Relaxed structures: P6/mmm ThIr5(0001) on R-3 MgPSe3(0001)

4 cells of ThIr5(0001) on 3 of MgPSe3(0001), with [2-1-10] along [10-10]; the film is strained by +4.8% and +4.8% in the plane and −2.9% along its normal. The learned potential PET-MAD placed the film on the substrate, for up to three pairs of terminations. DFT then relaxed up to 6 Å on each side of the interface, with the rest of the substrate held and the rest of the film rigid, and the same atoms of each slab alone.

The interface (60 Ir, 18 Mg, 18 P, 54 Se and 12 Th atoms), relaxed in r2SCAN+rVV10:
162
Lattice="0 11.0709 0 -9.5877 -5.5354 0 0 0 43.2" pbc="T T F"
Se -8.503 -3.698 6.933
Se -5.344 -1.861 6.934
Se -8.533 0.018 6.934
Se -2.141 0.018 6.934
Se -5.307 1.837 6.933
Se -8.54 3.675 6.934
Se -2.148 3.675 6.934
Se -5.337 5.553 6.934
Se -2.111 7.373 6.933
P -6.393 -3.691 7.536
P -3.197 1.844 7.536
P -0.001 7.38 7.536
Mg -3.2 -1.844 8.641
Mg -6.395 3.691 8.641
Mg -0.004 3.691 8.641
Mg -6.395 0.001 8.658
Mg -0.004 0.001 8.658
Mg -3.2 5.537 8.658
P -6.393 -3.688 9.75
P -3.197 1.847 9.75
P -0.001 7.382 9.75
Se -7.456 -1.867 10.355
Se -4.244 0.017 10.355
Se -7.48 1.856 10.358
Se -1.088 1.856 10.358
Se -4.26 3.669 10.355
Se -7.44 5.552 10.355
Se -1.048 5.552 10.355
Se -4.284 7.391 10.358
Se -1.065 9.204 10.355
Se -8.553 -3.698 13.642
Se -5.318 -1.815 13.642
Se -8.501 -0.022 13.642
Se -2.109 -0.022 13.642
Se -5.357 1.837 13.642
Se -8.514 3.72 13.642
Se -2.122 3.72 13.642
Se -5.305 5.513 13.642
Se -2.161 7.373 13.642
P -6.392 0 14.246
P 0 0 14.246
P -3.196 5.535 14.246
Mg -6.392 -3.69 15.329
Mg -3.196 1.845 15.329
Mg 0 7.381 15.329
Mg -3.196 -1.845 15.379
Mg -6.392 3.69 15.379
Mg 0 3.69 15.379
P -6.392 0 16.462
P 0 0 16.462
P -3.196 5.535 16.462
Se -7.427 -1.837 17.066
Se -4.283 0.022 17.066
Se -7.465 1.815 17.066
Se -1.073 1.815 17.066
Se -4.231 3.698 17.066
Se -7.479 5.558 17.066
Se -1.087 5.558 17.066
Se -4.269 7.351 17.066
Se -1.035 9.234 17.066
Se -8.529 -3.586 19.922
Se -5.13 -1.863 20.408
Se -5.271 1.881 20.416
Se -5.216 5.322 20.428
Se -2.147 -0.095 20.508
Se -8.29 3.437 20.517
Se -1.969 3.646 20.499
Se -2.002 7.424 20.573
Se -8.634 -0.081 20.67
P -3.106 9.154 21.341
P -9.474 -2.089 21.363
P -6.245 3.604 21.505
Mg -9.366 5.509 21.461
Mg -6.476 7.255 21.48
Mg -6.371 0.012 21.834
Mg -3.161 1.862 21.939
Mg -3.11 5.48 21.975
Mg -9.455 1.857 22.259
Se -8.127 -4.479 23.395
Se -4.409 0.109 23.563
P -3.462 -1.915 23.702
Se -5.049 7.553 23.724
Se -3.948 3.7 23.875
Se -0.546 9.643 24.018
P -0.486 4.043 24.124
Se -7.535 -1.542 24.213
Se -7.179 1.684 24.158
Se -1.73 6.653 24.181
Se -1.431 1.808 24.401
P -6.606 4.474 24.51
Ir -2.292 8.68 25.597
Ir -5.482 2.884 25.729
Ir -7.598 5.919 25.821
Ir -6.026 -2.673 25.854
Ir -7.696 0.122 25.941
Ir -0.727 0.066 25.947
Ir -2.7 3.242 25.936
Ir -0.816 5.324 25.999
Th -4.189 5.922 26.207
Th -8.862 2.899 26.394
Th -4.177 0.066 26.492
Th -9.019 -2.69 26.661
Ir -6.483 1.509 27.826
Ir -6.567 4.317 27.794
Ir -1.788 7.13 27.77
Ir -1.956 1.492 27.851
Ir -4.152 8.496 27.874
Ir -6.595 -1.25 28.03
Ir -4.201 3.037 28.112
Ir -6.525 7.036 28.073
Ir -1.795 9.868 28.061
Ir -8.935 0.151 28.222
Ir -1.894 4.39 28.174
Ir -8.927 5.665 28.188
Ir -6.014 2.966 30.029
Ir -2.451 8.302 30.036
Ir -5.703 -2.559 30.073
Ir -7.106 0.421 30.059
Ir -1.094 0.453 30.052
Ir -2.378 2.745 30.087
Ir -7.106 5.458 30.065
Ir -1.101 6.022 30.05
Th -4.15 5.81 30.301
Th -4.125 0.279 30.393
Th -9.045 3.139 30.398
Th -8.721 -2.32 30.535
Ir -8.858 -4.986 32.065
Ir -4.064 -2.218 32.065
Ir -8.858 0.549 32.065
Ir -4.064 3.317 32.065
Ir -6.38 -1.108 32.241
Ir -6.487 1.6 32.233
Ir -1.586 1.66 32.241
Ir -6.38 4.428 32.241
Ir -1.694 4.368 32.233
Ir -6.487 7.135 32.233
Ir -1.586 7.195 32.241
Ir -1.694 9.903 32.233
Ir -5.438 -2.73 34.224
Ir -7.547 0.031 34.231
Ir -0.644 0.038 34.224
Ir -5.438 2.806 34.224
Ir -2.753 2.799 34.231
Ir -7.547 5.567 34.231
Ir -0.644 5.573 34.224
Ir -2.753 8.335 34.231
Th -8.88 -2.75 34.795
Th -4.086 0.018 34.795
Th -8.88 2.786 34.795
Th -4.086 5.554 34.795
Ir -6.489 -1.385 36.168
Ir -6.463 1.366 36.162
Ir -1.696 1.383 36.168
Ir -1.669 4.134 36.162
Ir -6.489 4.151 36.168
Ir -6.463 6.901 36.162
Ir -1.696 6.919 36.168
Ir -1.669 9.669 36.162
Ir -8.891 -0.026 36.408
Ir -4.098 2.742 36.408
Ir -8.891 5.51 36.408
Ir -4.098 8.278 36.408

The strained slab of P6/mmm ThIr5(0001) alone (60 Ir and 12 Th atoms), relaxed in r2SCAN+rVV10:
72
Lattice="0 11.0709 0 -9.5877 -5.5354 0 0 0 24" pbc="T T F"
Ir -5.306 -1.837 6.793
Ir -7.447 -0.299 6.785
Ir -0.53 -0.29 6.789
Ir -5.306 3.698 6.792
Ir -2.673 3.704 6.8
Ir -7.447 5.237 6.785
Ir -0.53 5.245 6.789
Ir -2.673 9.239 6.8
Th -8.793 -2.704 7.196
Th -3.989 0.619 7.229
Th -8.793 2.832 7.197
Th -3.989 6.155 7.229
Ir -1.603 1.728 8.637
Ir -6.391 1.767 8.641
Ir -6.392 7.303 8.641
Ir -1.603 7.263 8.637
Ir -6.339 -1.014 9.023
Ir -8.784 0.323 8.976
Ir -3.984 3.158 9.037
Ir -6.339 4.521 9.023
Ir -1.605 4.489 9.038
Ir -8.784 5.857 8.976
Ir -3.985 8.693 9.037
Ir -1.606 10.024 9.038
Ir -5.719 -2.687 10.947
Ir -7.043 0.621 10.878
Ir -0.916 0.62 10.895
Ir -5.719 2.849 10.947
Ir -2.237 2.831 10.941
Ir -7.043 6.157 10.878
Ir -0.916 6.155 10.895
Ir -2.237 8.367 10.941
Th -8.768 -2.158 11.243
Th -3.984 0.254 11.21
Th -8.768 3.377 11.243
Th -3.984 5.789 11.21
Ir -8.751 -4.911 12.919
Ir -3.957 -2.143 12.919
Ir -8.751 0.625 12.919
Ir -3.957 3.392 12.919
Ir -6.273 -1.033 13.095
Ir -6.38 1.675 13.087
Ir -1.479 1.735 13.095
Ir -1.587 4.443 13.087
Ir -6.273 4.503 13.095
Ir -6.38 7.211 13.087
Ir -1.479 7.271 13.095
Ir -1.587 9.978 13.087
Ir -5.331 -2.655 15.078
Ir -7.44 0.107 15.085
Ir -0.537 0.113 15.078
Ir -5.331 2.881 15.078
Ir -2.646 2.874 15.085
Ir -7.44 5.642 15.085
Ir -0.537 5.649 15.078
Ir -2.646 8.41 15.085
Th -8.773 -2.674 15.65
Th -3.979 0.093 15.65
Th -8.773 2.861 15.65
Th -3.979 5.629 15.65
Ir -6.383 -1.309 17.022
Ir -6.356 1.441 17.017
Ir -1.589 1.458 17.022
Ir -6.383 4.226 17.022
Ir -1.562 4.209 17.017
Ir -6.356 6.977 17.017
Ir -1.589 6.994 17.022
Ir -1.562 9.744 17.017
Ir -8.784 0.05 17.262
Ir -3.991 2.817 17.262
Ir -8.784 5.585 17.262
Ir -3.991 8.353 17.262

The interface (60 Ir, 18 Mg, 18 P, 54 Se and 12 Th atoms), relaxed in r2SCAN+rVV10:
162
Lattice="0 11.0709 0 -9.5877 -5.5354 0 0 0 43.2" pbc="T T F"
Se -8.503 -3.698 6.86
Se -5.344 -1.861 6.861
Se -8.533 0.018 6.861
Se -2.141 0.018 6.861
Se -5.307 1.837 6.86
Se -8.54 3.675 6.861
Se -2.148 3.675 6.861
Se -5.337 5.553 6.861
Se -2.111 7.373 6.86
P -6.393 -3.691 7.463
P -3.197 1.844 7.463
P -0.001 7.38 7.463
Mg -3.2 -1.844 8.567
Mg -6.395 0.001 8.585
Mg -0.004 0.001 8.585
Mg -6.395 3.691 8.567
Mg -0.004 3.691 8.567
Mg -3.2 5.537 8.585
P -6.393 -3.688 9.677
P -3.197 1.847 9.677
P -0.001 7.382 9.677
Se -7.456 -1.867 10.282
Se -4.244 0.017 10.282
Se -7.48 1.856 10.285
Se -1.088 1.856 10.285
Se -4.26 3.669 10.282
Se -7.44 5.552 10.282
Se -1.048 5.552 10.282
Se -4.284 7.391 10.285
Se -1.065 9.204 10.282
Se -8.553 -3.698 13.569
Se -5.318 -1.815 13.569
Se -8.501 -0.022 13.569
Se -2.109 -0.022 13.569
Se -5.357 1.837 13.569
Se -8.514 3.72 13.569
Se -2.122 3.72 13.569
Se -5.305 5.513 13.569
Se -2.161 7.373 13.569
P -6.392 0 14.173
P 0 0 14.173
P -3.196 5.535 14.173
Mg -6.392 -3.69 15.256
Mg -3.196 -1.845 15.306
Mg -3.196 1.845 15.256
Mg -6.392 3.69 15.306
Mg 0 3.69 15.306
Mg 0 7.381 15.256
P -6.392 0 16.389
P 0 0 16.389
P -3.196 5.535 16.389
Se -7.427 -1.837 16.992
Se -4.283 0.022 16.992
Se -7.465 1.815 16.992
Se -1.073 1.815 16.992
Se -4.231 3.698 16.992
Se -7.479 5.558 16.992
Se -1.087 5.558 16.992
Se -4.269 7.351 16.992
Se -1.035 9.234 16.992
Se -8.534 -3.666 20.134
Se -8.554 0.022 20.101
Se -5.203 -1.831 20.331
Se -2.114 3.682 20.256
Se -2.121 -0.062 20.409
Se -5.261 1.929 20.418
Se -8.331 3.61 20.415
Se -5.305 5.405 20.427
Se -2.228 7.41 20.484
P -9.56 -1.806 20.784
P -3.2 -1.821 21.335
P -6.308 3.65 21.426
Mg -6.395 0.026 21.733
Mg -6.38 7.367 21.723
Mg -9.497 5.476 21.792
Mg -0.03 7.313 21.847
Mg -3.135 1.799 21.931
Mg -3.219 5.455 22
P -0.062 3.434 22.932
Se -7.438 -1.827 23.41
Se -7.683 1.461 23.627
Se -1.011 5.402 23.646
Se -0.866 9.254 23.599
Se -7.521 5.857 23.662
Se -4.144 0.204 23.882
Se -3.789 3.531 23.881
Se -4.408 7.272 23.917
P -3.123 9.25 24.022
P -6.98 3.564 24.239
Se -0.8 1.513 25.224
Ir -5.385 2.658 25.64
Ir -7.722 -1.727 25.833
Ir -3.091 6.44 25.854
Ir -0.666 10.261 25.854
Ir -7.961 6.468 26.023
Ir -3.218 0.869 26.131
Ir -7.814 0.994 26.054
Ir -0.618 5.184 26.088
Ir -5.505 7.695 26.139
Ir -2.991 3.753 26.197
Ir -7.848 3.711 26.3
Ir -3.035 9.149 26.298
Th -5.412 -0.576 27.64
Th -5.512 5.07 27.726
Th -0.51 7.718 27.802
Ir -7.247 -2.952 28.022
Ir -8.474 -0.662 28.032
Th -0.785 2.513 27.957
Ir -1.927 -0.372 28.102
Ir -6.667 2.25 28.052
Ir -4.153 2.297 28.053
Ir -8.996 5.151 28.108
Ir -2.328 5.375 28.089
Ir -3.769 7.495 28.107
Ir -3.124 -1.791 29.923
Ir -7.941 1.011 29.948
Ir -7.804 6.478 29.945
Ir -3.007 3.67 29.955
Ir -3.085 0.953 30.105
Ir -7.866 3.719 30.087
Ir -5.474 7.885 30.099
Ir -0.657 5.092 30.162
Ir -7.861 -1.825 30.3
Ir -5.46 2.315 30.33
Ir -3.051 6.489 30.347
Ir -0.671 10.631 30.359
Th -5.468 -0.482 31.855
Th -0.674 2.285 31.855
Th -5.468 5.053 31.855
Th -0.674 7.821 31.855
Ir -7.175 -3.409 32.243
Ir -2.381 -0.641 32.243
Ir -8.527 -0.231 32.236
Ir -7.175 2.127 32.243
Ir -3.734 2.536 32.236
Ir -2.381 4.894 32.243
Ir -8.527 5.304 32.236
Ir -3.734 8.072 32.236
Ir -5.445 -3.081 34.166
Ir -7.738 -1.748 34.172
Ir -0.651 -0.313 34.166
Ir -2.944 1.019 34.172
Ir -5.445 2.455 34.166
Ir -7.738 3.787 34.172
Ir -0.651 5.222 34.166
Ir -2.944 6.555 34.172
Ir -7.815 0.977 34.51
Ir -3.021 3.745 34.51
Ir -7.815 6.512 34.51
Ir -3.021 9.28 34.51
Th -5.449 -0.476 35.927
Th -0.655 2.292 35.927
Th -5.449 5.06 35.927
Th -0.655 7.827 35.927
Ir -6.812 -2.802 36.416
Ir -8.956 -0.956 36.368
Ir -2.018 -0.035 36.416
Ir -4.162 1.812 36.368
Ir -6.812 2.733 36.416
Ir -8.956 4.579 36.368
Ir -2.018 5.501 36.416
Ir -4.162 7.347 36.368

The strained slab of P6/mmm ThIr5(0001) alone (60 Ir and 12 Th atoms), relaxed in r2SCAN+rVV10:
72
Lattice="0 11.0709 0 -9.5877 -5.5354 0 0 0 24" pbc="T T F"
Ir -7.83 -1.875 6.752
Ir -5.429 2.276 6.753
Ir -3.036 6.428 6.752
Ir -0.635 10.58 6.753
Ir -7.872 0.923 7.048
Ir -3.035 0.894 7.045
Ir -2.985 3.637 7.047
Ir -7.828 3.662 7.046
Ir -0.633 5.045 7.044
Ir -7.778 6.405 7.047
Ir -5.427 7.812 7.044
Ir -3.078 9.226 7.048
Th -5.335 -0.54 8.475
Th -0.725 2.334 8.466
Th -5.518 5.101 8.47
Th -0.541 7.764 8.477
Ir -7.184 -2.96 8.94
Ir -8.462 -0.781 8.94
Ir -1.895 -0.478 8.941
Ir -6.689 2.289 8.942
Ir -4.162 2.274 8.941
Ir -8.956 5.042 8.941
Ir -2.39 5.343 8.94
Ir -3.668 7.523 8.941
Ir -7.882 0.935 10.784
Ir -2.968 3.636 10.784
Ir -7.76 6.403 10.784
Ir -3.088 9.238 10.784
Ir -3.025 0.899 10.963
Ir -7.818 3.667 10.963
Ir -0.631 5.052 10.964
Ir -5.425 7.82 10.964
Ir -7.824 -1.867 11.203
Ir -5.421 2.275 11.206
Ir -3.03 6.436 11.203
Ir -0.627 10.579 11.206
Th -5.438 -0.532 12.705
Th -0.644 2.236 12.705
Th -5.438 5.003 12.705
Th -0.644 7.771 12.705
Ir -7.145 -3.459 13.092
Ir -2.351 -0.691 13.092
Ir -8.498 -0.281 13.085
Ir -7.145 2.077 13.092
Ir -3.704 2.486 13.085
Ir -2.351 4.844 13.092
Ir -8.498 5.254 13.085
Ir -3.704 8.022 13.085
Ir -7.709 -1.798 15.022
Ir -2.915 0.97 15.022
Ir -5.415 2.405 15.016
Ir -7.709 3.737 15.022
Ir -0.622 5.173 15.016
Ir -2.915 6.505 15.022
Ir -5.415 7.94 15.016
Ir -0.622 10.708 15.016
Ir -7.785 0.927 15.359
Ir -2.991 3.695 15.359
Ir -7.785 6.463 15.359
Ir -2.991 9.23 15.359
Th -5.42 -0.526 16.777
Th -0.626 2.242 16.777
Th -5.42 5.01 16.777
Th -0.626 7.777 16.777
Ir -8.927 -1.006 17.218
Ir -4.133 1.762 17.218
Ir -8.927 4.529 17.218
Ir -4.133 7.297 17.218
Ir -6.783 -2.852 17.266
Ir -1.989 -0.085 17.266
Ir -6.783 2.683 17.266
Ir -1.989 5.451 17.266
